Relaxed surfaces of Ba2LaTaCu2O9 (P4/mmm)

Miller indices refer to the conventional cell with roughly a = 4.0 Å, c = 12.2 Å. A slab's termination, or an adsorbate's site, needn't be the most stable one. Unless it was free, the lattice is the bulk crystal's, which may come from another functional.

A (102) slab (16 Ba, 16 Cu, 8 La, 72 O and 8 Ta atoms, net moment 2.3 μB), relaxed in r2SCAN:
120
Lattice="7.932 0 0 0 14.4231 0 0 0 29.0496" pbc="T T F"
O 7.92 13.497 8.035
O 1.877 3.106 8.061
O 6.374 3.501 8.085
La 6.033 5.896 8.336
O 3.945 10.557 8.383
O 4.016 13.704 8.479
Cu 0.163 3.416 8.58
O 0.057 10.585 8.577
Ba 6.056 0.775 8.861
Ba 1.906 0.6 8.953
Cu 3.358 3.5 8.952
O 4.245 7.362 8.953
O 7.727 7.405 8.995
Ba 2.005 8.831 9.313
Ta 3.958 12.061 9.37
Ta 0.005 12.225 9.371
O 4.373 4.783 9.69
O 7.809 4.869 9.73
O 5.937 12.243 9.705
O 2.017 12.351 9.72
Ba 5.998 9.277 9.832
O 4.068 2.198 10.113
O 0.017 2.357 10.201
Cu 0.029 6.543 10.65
Cu 3.989 6.488 10.596
O 2.015 6.412 10.661
O 5.979 6.469 10.726
O 7.919 14.044 10.726
O 7.921 11.251 11.298
O 3.979 11.399 11.286
La 5.976 3.866 11.392
La 1.858 3.993 11.498
O 3.927 8.563 11.696
Cu 0.015 1.224 11.779
Cu 3.958 1.348 11.818
O 2.065 1.357 11.825
O 0.041 8.467 11.758
O 5.869 1.345 11.869
O 3.928 5.491 12.242
O 0.03 5.491 12.263
Ba 1.928 13.018 12.401
Ba 6.007 13.027 12.388
Ta 0.015 10.089 12.787
Ta 3.957 10.111 12.82
O 0.019 2.855 12.872
O 3.936 2.975 12.926
O 1.983 10.13 12.945
O 5.948 10.073 12.879
Ba 5.938 7.149 13.319
Ba 2.001 7.189 13.307
O 3.951 0.301 13.39
O 0.021 0.282 13.521
O 1.979 4.375 13.917
O 5.939 4.356 13.885
Cu 3.958 4.508 13.971
Cu 7.924 4.482 14.017
O 3.976 11.768 13.996
O 7.923 11.764 13.982
La 2.006 1.76 14.507
La 5.934 1.772 14.497
O 3.955 8.997 14.505
O 0.002 8.972 14.563
Cu 0.009 13.446 15.032
O 3.947 6.213 15.062
O 7.93 6.195 15.069
Cu 3.968 13.475 15.056
O 5.941 13.6 15.109
O 2.001 13.583 15.151
O 3.957 3.282 15.494
O 0.031 3.259 15.589
Ba 1.975 10.803 15.733
Ba 5.931 10.781 15.75
O 0.007 0.55 16.102
O 3.98 0.714 16.091
O 5.938 7.839 16.106
O 1.972 7.885 16.204
Ta 7.91 7.853 16.234
Ta 3.973 7.873 16.274
Ba 5.877 4.94 16.633
Ba 2.045 4.929 16.65
O 7.889 12.421 16.768
O 3.982 12.537 16.845
O 6.029 2.209 17.105
Cu 0.004 2.196 17.174
O 1.933 2.158 17.223
Cu 3.998 2.284 17.241
O 3.989 9.498 17.321
O 7.855 9.399 17.363
La 6.033 14.004 17.524
La 2.006 14.055 17.63
O 7.922 6.553 17.766
O 3.965 6.696 17.755
O 3.954 3.864 18.323
O 1.896 11.459 18.329
Cu 7.874 11.423 18.406
O 5.919 11.572 18.4
Cu 3.923 11.442 18.464
O 7.882 1.296 18.834
O 4.118 1.036 18.855
Ba 1.992 8.659 19.229
O 5.964 5.565 19.335
O 1.962 5.698 19.321
O 0.128 13.131 19.28
O 3.5 13.077 19.439
Ta 3.949 5.699 19.678
Ta 7.904 5.865 19.662
Ba 5.875 9.106 19.736
Ba 2.103 2.697 20.123
Ba 5.862 2.891 20.089
O 3.642 10.542 20.118
O 0.154 10.554 20.064
Cu 4.637 14.233 20.157
Cu 7.786 0.171 20.424
O 0.063 4.191 20.505
O 3.994 7.329 20.489
O 7.88 7.357 20.666
La 1.826 12.024 20.731
O 1.559 0.043 20.962
O 6.067 0.392 21.006
O 3.92 4.414 21.002

A (102) slab (16 Ba, 16 Cu, 8 La, 72 O and 8 Ta atoms), relaxed in r2SCAN with the first 50 atoms held:
120
Lattice="7.932 0 0 0 14.4231 0 0 0 29.4665" pbc="T T F"
O 0 0.668 12.294
O 3.966 0.668 12.294
Ta 0 7.88 12.294
O 1.983 7.88 12.294
Ta 3.966 7.88 12.294
O 5.949 7.88 12.294
Ba 1.983 4.867 12.685
Ba 5.949 4.867 12.685
O 0 12.495 12.959
O 3.966 12.495 12.959
Cu 0 2.249 13.335
O 1.983 2.174 13.286
Cu 3.966 2.249 13.335
O 5.949 2.174 13.286
O 0 9.523 13.376
O 3.966 9.523 13.376
O 0 6.789 13.95
O 3.966 6.789 13.95
La 1.983 14.001 13.95
La 5.949 14.001 13.95
O 0 4.056 14.525
O 3.966 4.056 14.525
Cu 0 11.33 14.566
Cu 3.966 11.33 14.566
O 1.983 11.405 14.615
O 5.949 11.405 14.615
O 0 1.083 14.942
O 3.966 1.083 14.942
Ba 1.983 8.711 15.216
Ba 5.949 8.711 15.216
Ta 0 5.699 15.607
O 1.983 5.699 15.607
Ta 3.966 5.699 15.607
O 5.949 5.699 15.607
O 0 12.91 15.607
O 3.966 12.91 15.607
Ba 1.983 2.686 15.997
Ba 5.949 2.686 15.997
O 0 10.314 16.271
O 3.966 10.314 16.271
Cu 0 0.068 16.647
Cu 3.966 0.068 16.647
O 1.983 14.416 16.598
O 5.949 14.416 16.598
O 0 7.342 16.688
O 3.966 7.342 16.688
O 0 4.608 17.263
O 3.966 4.608 17.263
La 1.983 11.82 17.263
La 5.949 11.82 17.263
O 0 8.2 7.916
O 3.966 8.2 7.916
O 1.983 1.148 7.955
O 5.949 1.148 7.955
O 0 11.406 7.952
O 3.966 11.407 7.952
Cu 0 1.379 8.085
Cu 3.966 1.379 8.085
Ba 1.983 13.025 8.387
Ba 5.949 13.025 8.387
Ta 0 9.774 8.833
Ta 3.966 9.774 8.833
O 1.983 9.92 9.15
O 5.949 9.92 9.15
Ba 1.983 6.906 9.217
Ba 5.949 6.906 9.217
O 0 2.729 9.326
O 3.966 2.729 9.326
O 0 0.015 9.634
O 3.966 0.015 9.634
O 1.983 4.466 10.043
O 5.949 4.466 10.043
Cu 0 4.386 10.119
Cu 3.966 4.386 10.119
La 1.983 1.756 10.599
La 5.949 1.756 10.599
O 0 9.164 10.726
O 3.966 9.164 10.726
O 0 6.33 11.036
O 3.966 6.33 11.036
O 1.983 13.368 11.17
O 5.949 13.368 11.17
Cu 0 13.475 11.263
Cu 3.966 13.475 11.263
O 0 3.261 11.761
O 3.966 3.261 11.761
Ba 1.983 10.81 11.969
Ba 5.949 10.81 11.969
O 0 1.665 17.674
O 3.966 1.665 17.674
Cu 0 9.068 17.814
Cu 3.966 9.068 17.814
O 1.983 9.205 17.89
O 5.949 9.205 17.89
O 0 13.285 18.364
O 3.966 13.285 18.364
O 1.983 3.376 18.746
O 5.949 3.376 18.746
Ba 1.983 6.309 18.711
Ba 5.949 6.309 18.711
O 0 10.672 18.722
O 3.966 10.672 18.722
Ta 0 3.426 19.083
Ta 3.966 3.426 19.083
Ba 1.983 0.615 19.426
Ba 5.949 0.615 19.426
O 0 8.231 19.52
O 3.966 8.231 19.521
O 1.983 12.206 19.799
O 5.949 12.206 19.799
Cu 0 12.197 19.904
Cu 3.966 12.197 19.904
O 0 5.022 19.977
O 3.966 5.023 19.977
La 1.983 9.845 20.324
La 5.949 9.845 20.324
O 0 2.082 20.351
O 3.966 2.082 20.351
O 0 10.941 21.246
O 3.966 10.941 21.246

A (112) slab (12 Ba, 12 Cu, 6 La, 54 O and 6 Ta atoms, net moment 4 μB), relaxed in r2SCAN:
90
Lattice="5.6088 0 0 0 13.2879 0 0 0 31.0539" pbc="T T F"
O 1.685 6.041 7.507
Ba 2.875 10.846 8.079
O 1.858 0.319 8.218
O 5.292 11.812 8.285
Cu 2.743 5.235 8.615
O 4.167 8.594 8.86
O 1.542 8.653 8.861
Ta 0.323 0.059 9.158
La 0.059 6.744 9.329
O 4.161 4.733 9.608
O 5.589 1.891 9.76
Ba 2.884 2.2 9.926
O 1.486 4.649 9.876
Cu 2.842 8.165 10.018
O 4.055 12.978 10.388
Ba 0.034 10.053 10.654
O 1.183 12.647 10.688
O 2.849 10.494 10.831
Cu 0.028 3.795 10.873
O 1.475 7.549 11.182
O 4.16 7.57 11.229
Ta 2.913 12.208 11.66
La 2.853 5.4 11.925
O 5.557 5.384 11.927
O 4.187 3.184 12.133
O 1.399 3.198 12.161
O 2.765 0.695 12.609
Ba 0.004 0.925 12.63
Cu 0.021 7.165 12.595
O 4.337 11.606 12.891
O 1.55 11.479 13.113
Ba 2.837 8.907 13.271
Cu 2.808 2.529 13.413
O 0.024 9.148 13.368
O 1.436 6.542 13.801
O 4.239 6.562 13.844
O 2.843 4.294 14.197
Ta 0.075 10.942 14.231
La 0.01 4.268 14.293
O 1.406 2.107 14.761
O 4.223 2.087 14.77
Cu 2.823 6.009 15.104
O 0.016 12.72 15.08
Ba 2.836 12.966 15.18
O 4.115 10.372 15.421
O 1.311 10.285 15.633
Cu 0.019 1.36 15.95
Ba 0.031 7.692 15.874
O 2.82 7.937 15.974
O 1.419 5.282 16.284
O 4.211 5.263 16.293
La 2.815 3.101 16.761
Ta 2.88 9.715 16.823
O 0.038 3.075 16.857
O 1.435 0.807 17.21
O 4.24 0.827 17.253
Cu 0.004 4.84 17.641
O 2.828 11.509 17.686
Ba 0.033 11.751 17.783
O 4.354 9.178 17.941
O 1.532 9.052 18.163
Ba 2.808 6.444 18.424
O 5.569 6.674 18.445
Cu 2.826 0.204 18.459
O 1.383 4.186 18.921
O 4.204 4.171 18.893
La 0.048 1.969 19.128
O 2.753 1.985 19.126
Ta 0.109 8.449 19.394
O 1.355 13.088 19.825
O 4.279 13.108 19.872
Cu 2.832 3.575 20.181
O 0.045 10.163 20.222
O 3.987 8.01 20.366
Ba 2.839 10.604 20.4
O 1.251 7.679 20.666
Cu 0.038 12.493 21.036
Ba 0.079 5.169 21.128
O 4.29 2.72 21.178
O 2.785 5.478 21.294
O 1.356 2.637 21.446
La 2.864 0.625 21.725
Ta 3.128 7.311 21.895
O 4.346 12.005 22.193
O 1.362 12.063 22.194
Cu 5.548 2.134 22.439
O 4.663 7.051 22.836
O 2.488 8.845 22.769
Ba 0.071 9.811 22.975
O 4.49 1.329 23.547

A (110) slab (8 Ba, 8 Cu, 4 La, 36 O and 4 Ta atoms), relaxed in r2SCAN:
60
Lattice="5.6088 0 0 0 12.0462 0 0 0 27.0175" pbc="T T F"
O 1.105 12.026 8.178
O 1.246 4.326 8.305
O 4.393 7.679 8.314
O 2.975 1.837 9.122
Ba 5.602 2.253 9.068
Ba 5.575 9.79 9.084
O 2.93 10.127 9.162
Ta 2.549 12.021 9.294
Cu 2.664 4.184 9.407
Cu 2.969 7.898 9.41
La 0.034 6.029 9.541
O 2.752 6.052 9.571
O 4.261 4.147 10.493
O 1.349 7.995 10.457
O 4.416 12.001 10.495
O 1.599 0.003 10.91
O 1.45 4.13 10.903
O 4.175 7.853 10.939
O 5.604 1.951 12.091
Ba 2.81 2.236 12.086
Cu 5.602 4.059 12.126
O 0.052 6.017 12.091
Cu 0.043 7.968 12.134
Ba 2.797 9.794 12.088
O 0.028 10.072 12.114
Ta 5.499 12.032 12.067
La 2.834 6.001 12.181
O 4.117 4.203 13.421
O 1.547 7.811 13.408
O 4.065 12.039 13.361
O 1.313 4.203 13.595
O 4.352 7.811 13.609
O 1.261 12.039 13.656
La 0.03 6.001 14.836
O 2.799 1.951 14.926
Ba 0.005 2.236 14.931
Cu 2.798 4.059 14.892
O 2.856 6.017 14.926
Cu 2.848 7.968 14.882
Ba 5.602 9.794 14.929
O 2.833 10.072 14.902
Ta 2.695 12.032 14.95
O 4.403 0.002 16.107
O 4.254 4.13 16.114
O 1.371 7.854 16.078
O 1.457 4.147 16.524
O 1.612 12.001 16.522
O 4.153 7.995 16.56
O 5.557 6.053 17.446
La 2.838 6.029 17.476
Cu 5.468 4.184 17.61
Cu 0.164 7.899 17.607
Ta 5.354 12.021 17.723
O 0.171 1.836 17.895
Ba 2.771 9.79 17.933
O 0.125 10.126 17.855
Ba 2.797 2.252 17.95
O 4.05 4.326 18.712
O 1.589 7.679 18.703
O 3.91 12.026 18.839

A (103) slab (16 Ba, 16 Cu, 8 La, 72 O and 8 Ta atoms), relaxed in r2SCAN with the first 48 atoms held:
120
Lattice="7.932 0 0 3.966 16.9314 0 0 0 27.0867" pbc="T T F"
Ba 1.983 2.753 11.926
Ba 5.949 2.753 11.926
O 5.949 16.925 11.989
O 9.915 16.925 11.989
Cu 3.966 0.058 12.051
Cu 7.932 0.058 12.051
O 1.983 5.784 12.133
Ta 3.966 5.784 12.133
O 5.949 5.784 12.133
Ta 7.932 5.784 12.133
La 5.949 14.249 12.133
La 9.915 14.249 12.133
Cu 3.966 11.51 12.214
Cu 7.932 11.51 12.214
Ba 5.949 8.814 12.339
Ba 9.915 8.814 12.339
O 5.949 11.573 12.277
O 9.915 11.573 12.277
O 3.966 15.532 13.399
O 7.932 15.532 13.399
O 3.966 4.39 13.543
O 7.932 4.39 13.543
O 3.966 7.183 13.515
O 7.932 7.183 13.515
O 3.966 12.856 13.543
O 7.932 12.856 13.543
O 3.966 1.597 13.572
O 7.932 1.597 13.572
O 3.966 10.18 13.687
O 7.932 10.18 13.687
Ba 5.949 16.897 14.748
Ba 9.915 16.897 14.748
O 5.949 14.138 14.81
O 9.915 14.138 14.81
Cu 3.966 14.202 14.873
Cu 7.932 14.202 14.873
O 1.983 2.997 14.954
Ta 3.966 2.997 14.954
O 5.949 2.997 14.954
Ta 7.932 2.997 14.954
Cu 3.966 8.723 15.035
Cu 7.932 8.723 15.035
La 5.949 11.462 14.954
La 9.915 11.462 14.954
O 5.949 8.786 15.098
O 9.915 8.786 15.098
Ba 1.983 6.027 15.16
Ba 5.949 6.027 15.16
O 3.966 15.398 7.938
O 7.932 15.398 7.938
O 3.966 6.787 7.953
O 7.932 6.787 7.953
O 3.966 16.813 8.051
O 7.932 16.812 8.051
O 3.966 10.019 8.654
O 7.932 10.019 8.654
O 1.983 2.574 8.931
O 5.949 2.574 8.931
Ba 1.983 5.243 8.873
Ba 5.949 5.243 8.873
Cu 3.966 2.451 9.091
Cu 7.932 2.45 9.091
Ta 3.966 8.205 9.12
Ta 7.932 8.205 9.12
Ba 5.949 11.548 9.282
Ba 9.915 11.548 9.282
O 1.983 8.276 9.385
O 5.949 8.276 9.385
Cu 3.966 14.204 9.436
Cu 7.932 14.204 9.436
O 5.949 14.224 9.533
O 9.915 14.224 9.533
La 5.949 16.769 9.456
La 9.915 16.769 9.456
O 3.966 1.325 10.579
O 7.932 1.325 10.579
O 3.966 4.585 10.613
O 7.932 4.585 10.613
O 3.966 12.741 10.674
O 7.932 12.741 10.674
O 3.966 15.597 10.804
O 7.932 15.597 10.804
O 3.966 7.439 10.91
O 7.932 7.439 10.91
O 3.966 10.133 16.181
O 7.932 10.133 16.181
O 3.966 15.607 16.214
O 7.932 15.607 16.214
O 3.966 1.612 16.271
O 7.932 1.612 16.272
O 3.966 4.387 16.381
O 7.932 4.387 16.381
O 3.966 12.716 16.374
O 7.932 12.716 16.374
O 3.966 7.515 16.557
O 7.932 7.515 16.557
O 1.983 0.149 17.564
O 5.949 0.149 17.564
Cu 3.966 11.317 17.648
Cu 7.932 11.317 17.648
O 5.949 11.364 17.558
O 9.915 11.364 17.558
Cu 3.966 5.962 17.669
Cu 7.932 5.962 17.669
La 5.949 8.869 17.691
La 9.915 8.869 17.691
Ba 5.949 14.187 17.712
Ba 9.915 14.187 17.712
Ta 3.966 0.067 17.887
Ta 7.932 0.067 17.887
Ba 1.983 2.941 18.015
Ba 5.949 2.941 18.015
O 1.983 6.074 17.968
O 5.949 6.074 17.968
O 3.966 9.819 18.726
O 7.932 9.819 18.726
O 3.966 15.516 18.948
O 7.932 15.516 18.949
O 3.966 1.591 18.971
O 7.932 1.59 18.971
